Relaxed crystal structures

Sr5GeAs2 (I4/mmm), relaxed in r2SCAN:
{"group": "I4/mmm", "cell": {"a": 4.503, "c": 31.436}, "sites": [["Sr", "2a", 0, 0, 0], ["Sr", "4e", 0, 0, 0.2057], ["Sr", "4e", 0, 0, 0.4001], ["Ge", "2b", 0, 0, 0.5], ["As", "4e", 0, 0, 0.3074]]}

Sr5GeAs2 (Pnma), relaxed in r2SCAN:
{"group": "Pnma", "cell": {"a": 13.499, "b": 9.481, "c": 8.236}, "sites": [["As", "8d", 0.1725, 1.0021, 0.0253], ["Ge", "4c", 0.0049, 0.25, 0.5528], ["Sr", "8d", 0.3988, 0.0236, 0.1576], ["Sr", "4c", 0.1904, 0.25, 0.3228], ["Sr", "4c", 0.4996, 0.25, 0.5438], ["Sr", "4c", 0.2839, 0.25, 0.8024]]}

Sr5GeAs2 (P21/c), relaxed in r2SCAN:
{"group": "P2_1/c", "cell": {"a": 9.47, "b": 8.292, "c": 13.501, "beta": 89.98}, "sites": [["Ge", "4e", 0.496, 0.0372, 0.1708], ["As", "4e", 0.001, 0.0233, 0.1734], ["As", "4e", 0.2435, 0.5485, 0.0048], ["Sr", "4e", 0.0231, 0.1575, 0.3922], ["Sr", "4e", 0.4788, 0.1696, 0.4073], ["Sr", "4e", 0.26, 0.3275, 0.1926], ["Sr", "4e", 0.249, 0.5418, 0.4989], ["Sr", "4e", 0.2598, 0.8099, 0.2858]]}

Sr5GeAs2 (Pna21), no spin, relaxed in r2SCAN:
{"group": "Pna2_1", "cell": {"a": 13.538, "b": 8.29, "c": 9.436}, "sites": [["Ge", "4a", 0.1716, 0.0307, 0.498], ["As", "4a", 0.1737, 0.0313, 0.0036], ["As", "4a", 0.0043, 0.5481, 0.251], ["Sr", "4a", 0.3962, 0.1581, 0.0216], ["Sr", "4a", 0.402, 0.1692, 0.4775], ["Sr", "4a", 0.1912, 0.3249, 0.2478], ["Sr", "4a", 0.4987, 0.542, 0.2522], ["Sr", "4a", 0.2864, 0.809, 0.2504]]}

Sr5GeAs2 (Pbam), relaxed in r2SCAN:
{"group": "Pbam", "cell": {"a": 13.481, "b": 8.196, "c": 4.776}, "sites": [["Ge", "2c", 0, 0.5, 0], ["As", "4h", 0.1707, 0.0301, 0.5], ["Sr", "4h", 0.3997, 0.1602, 0.5], ["Sr", "4g", 0.2032, 0.3159, 0], ["Sr", "2a", 0, 0, 0]]}

Sr5GeAs2 (Pnma), relaxed in r2SCAN:
{"group": "Pnma", "cell": {"a": 15.383, "b": 5.122, "c": 15.707}, "sites": [["As", "4c", 0.1642, 0.25, 0.2476], ["As", "4c", 0.1092, 0.25, 0.5772], ["Ge", "4c", 0.1323, 0.25, 0.9515], ["Sr", "4c", 0.5191, 0.25, 0.11], ["Sr", "4c", 0.2719, 0.25, 0.0854], ["Sr", "4c", 0.212, 0.25, 0.7603], ["Sr", "4c", 0.441, 0.25, 0.5978], ["Sr", "4c", 0.2649, 0.25, 0.4213]]}

Sr5GeAs2 (I-4), relaxed in r2SCAN:
{"group": "I-4", "cell": {"a": 21.439, "c": 9.601}, "sites": [["Ge", "8g", 0.3832, 0.7895, 0.0197], ["Ge", "8g", 0.6975, 0.029, 0.8591], ["As", "8g", 0.0981, 0.2059, 0.7246], ["As", "8g", 0.1061, 0.8271, 0.9021], ["As", "8g", 0.5012, 0.6167, 0.8539], ["As", "8g", 0.9044, 0.4274, 0.9028], ["Sr", "8g", 0.9914, 0.9077, 0.6667], ["Sr", "8g", 0.3939, 0.7012, 0.7271], ["Sr", "8g", 0.7857, 0.5179, 0.6777], ["Sr", "8g", 0.1832, 0.3193, 0.676], ["Sr", "8g", 0.5921, 0.1176, 0.7089], ["Sr", "8g", 0.1511, 0.966, 0.9462], ["Sr", "8g", 0.5231, 0.7659, 0.9552], ["Sr", "8g", 0.9364, 0.5704, 0.9164], ["Sr", "8g", 0.3495, 0.3543, 0.9124], ["Sr", "8g", 0.7448, 0.1546, 0.9719]]}

Sr5GeAs2 (Cmcm), relaxed in r2SCAN:
{"group": "Cmcm", "cell": {"a": 15.982, "b": 9.051, "c": 7.244}, "sites": [["Ge", "4c", 0, 0.6276, 0.25], ["As", "8g", 0.3099, 0.6898, 0.25], ["Sr", "4c", 0, 0.272, 0.25], ["Sr", "8g", 0.139, 0.8635, 0.25], ["Sr", "8e", 0.3355, 0, 0]]}

Sr5GeAs2 (P-1), relaxed in r2SCAN:
{"group": "P-1", "cell": {"a": 9.043, "b": 8.785, "c": 7.708, "alpha": 90.11, "beta": 90.36, "gamma": 118.59}, "sites": [["Sr", "2i", 0.2803, 0.0092, 0.3299], ["Sr", "2i", 0.7258, 0.732, 0.1572], ["Sr", "2i", 0.0014, 0.2768, 0.2867], ["Sr", "2i", 0.6852, 0.3054, -0.0064], ["Sr", "2i", 0.6578, 0.3651, 0.4939], ["Ge", "2i", -0.0005, 0.6343, 0.2658], ["As", "2i", 0.6176, 0.0005, 0.2688], ["As", "2i", 0.3847, 0.3871, 0.2306]]}

Sr5GeAs2 (P21/c), relaxed in r2SCAN:
{"group": "P2_1/n", "cell": {"a": 15.569, "b": 9.027, "c": 7.671, "beta": 90.17}, "sites": [["Sr", "4e", 0.1361, 0.8503, 0.3299], ["Sr", "4e", 0.8627, 0.8745, 0.1806], ["Sr", "4e", -0.0031, 0.281, 0.1961], ["Sr", "4e", 0.337, 0.9509, 1.0017], ["Sr", "4e", 0.3249, 0.0216, 0.4968], ["As", "4e", -0.002, 0.6224, 0.2317], ["As", "4e", 0.8081, 0.1981, 0.2657], ["Ge", "4e", 0.1848, 0.1744, 0.2294]]}

Sr5GeAs2 (Pnma), relaxed in r2SCAN:
{"group": "Pnma", "cell": {"a": 7.789, "b": 15.934, "c": 8.772}, "sites": [["Sr", "8d", 0.3442, 0.3923, 0.1207], ["Sr", "4c", 0.2214, 0.25, 0.5269], ["Sr", "8d", 0.9874, 0.5897, 0.2052], ["Ge", "4c", 0.2879, 0.25, 0.883], ["As", "8d", 0.2329, 0.4418, 0.4443]]}

Sr5GeAs2 (C2/c), relaxed in r2SCAN:
{"group": "C2/c", "cell": {"a": 15.907, "b": 8.796, "c": 7.667, "beta": 90.49}, "sites": [["Sr", "4e", 0, 0.2242, 0.25], ["Sr", "8f", 0.1385, 0.3689, 0.8358], ["Sr", "8f", 0.1647, 0.0366, 0.5069], ["Ge", "4e", 0, 0.8659, 0.25], ["As", "8f", 0.1921, 0.3072, 0.2315]]}

Sr5GeAs2 (Cmc21), no spin, relaxed in r2SCAN:
{"group": "Cmc2_1", "cell": {"a": 15.978, "b": 9.03, "c": 7.283}, "sites": [["Sr", "8b", 0.1391, 0.864, 0.33], ["Sr", "4a", 0, 0.2716, 0.3141], ["Sr", "8b", 0.3359, 0.0039, 0.0603], ["Ge", "4a", 0, 0.6278, 0.3105], ["As", "8b", 0.3098, 0.6903, 0.2992]]}

Sr5GeAs2 (P-1), relaxed in HSE06:
{"group": "P-1", "cell": {"a": 9.059, "b": 8.795, "c": 7.7, "alpha": 90.07, "beta": 90.35, "gamma": 118.59}, "sites": [["Sr", "2i", 0.2802, 0.0092, 0.3301], ["Sr", "2i", 0.7254, 0.7319, 0.1587], ["Sr", "2i", 0.0011, 0.2764, 0.2818], ["Sr", "2i", 0.683, 0.3048, -0.0063], ["Sr", "2i", 0.6592, 0.3656, 0.4941], ["Ge", "2i", -0.0001, 0.635, 0.2644], ["As", "2i", 0.6174, 0.0004, 0.2689], ["As", "2i", 0.3847, 0.3867, 0.2304]]}

Sr5GeAs2 (Pnma), relaxed in HSE06:
{"group": "Pnma", "cell": {"a": 13.538, "b": 9.485, "c": 8.254}, "sites": [["As", "8d", 0.1727, 0.0019, 0.0239], ["Ge", "4c", 0.0046, 0.25, 0.5534], ["Sr", "8d", 0.3983, 0.0238, 0.1565], ["Sr", "4c", 0.1897, 0.25, 0.3226], ["Sr", "4c", 0.4996, 0.25, 0.544], ["Sr", "4c", 0.2835, 0.25, 0.8018]]}

Sr5GeAs2 (Pnma), relaxed in r2SCAN:
{"group": "Pnma", "cell": {"a": 13.751, "b": 4.756, "c": 16.815}, "sites": [["Sr", "4c", 0.0222, 0.25, 0.1908], ["Sr", "4c", 0.117, 0.25, 0.662], ["Sr", "4c", 0.2501, 0.25, 0.3133], ["Sr", "4c", 0.3738, 0.25, 0.9765], ["Sr", "4c", 0.3771, 0.25, 0.5228], ["Ge", "4c", 0.1113, 0.25, 0.8754], ["As", "4c", 0.039, 0.25, 0.3836], ["As", "4c", 0.2323, 0.25, 0.1244]]}

Sr5GeAs2 (Pnma), relaxed in HSE06:
{"group": "Pnma", "cell": {"a": 13.758, "b": 4.762, "c": 16.843}, "sites": [["Sr", "4c", 0.0218, 0.25, 0.1903], ["Sr", "4c", 0.1171, 0.25, 0.6618], ["Sr", "4c", 0.2495, 0.25, 0.313], ["Sr", "4c", 0.3739, 0.25, 0.9764], ["Sr", "4c", 0.3767, 0.25, 0.5225], ["Ge", "4c", 0.1121, 0.25, 0.8755], ["As", "4c", 0.0387, 0.25, 0.3835], ["As", "4c", 0.2322, 0.25, 0.1241]]}
